Relaxed crystal structures

MgNi2P (Pnma), relaxed in r2SCAN:
{"group": "Pnma", "cell": {"a": 6.405, "b": 6.294, "c": 4.981}, "sites": [["Mg", "4c", 0.0185, 0.25, 0.1269], ["Ni", "8d", 0.1742, 0.0534, 0.5994], ["P", "4c", 0.3738, 0.25, 0.8766]]}

FeNiP (I-4m2), relaxed in r2SCAN:
{"group": "I-4m2", "cell": {"a": 3.658, "c": 5.422}, "sites": [["Fe", "2a", 0, 0, 0], ["Ni", "2b", 0, 0, 0.5], ["P", "2c", 0, 0.5, 0.25]]}

CrNiP (P-62m), relaxed in r2SCAN:
{"group": "P-62m", "cell": {"a": 5.953, "c": 3.502}, "sites": [["Ni", "3f", 0.2558, 0, 0], ["Cr", "3g", 0.5967, 0, 0.5], ["P", "2c", "1/3", "2/3", 0], ["P", "1b", 0, 0, 0.5]]}

CrNiP2 (P63/mmc), relaxed in r2SCAN:
{"group": "P6_3/mmc", "cell": {"a": 3.3, "c": 10.649}, "sites": [["Ni", "2a", 0, 0, 0], ["Cr", "2b", 0, 0, 0.25], ["P", "4f", "1/3", "2/3", 0.1213]]}

CrNiP2 (P21/m), relaxed in r2SCAN:
{"group": "P2_1/m", "cell": {"a": 5.181, "b": 3.182, "c": 5.921, "beta": 90.56}, "sites": [["Cr", "2e", 0.0047, 0.25, 0.2002], ["Ni", "2e", 0.5064, 0.25, 0.2865], ["P", "2e", 0.1939, 0.25, 0.5659], ["P", "2e", 0.7049, 0.25, 0.925]]}
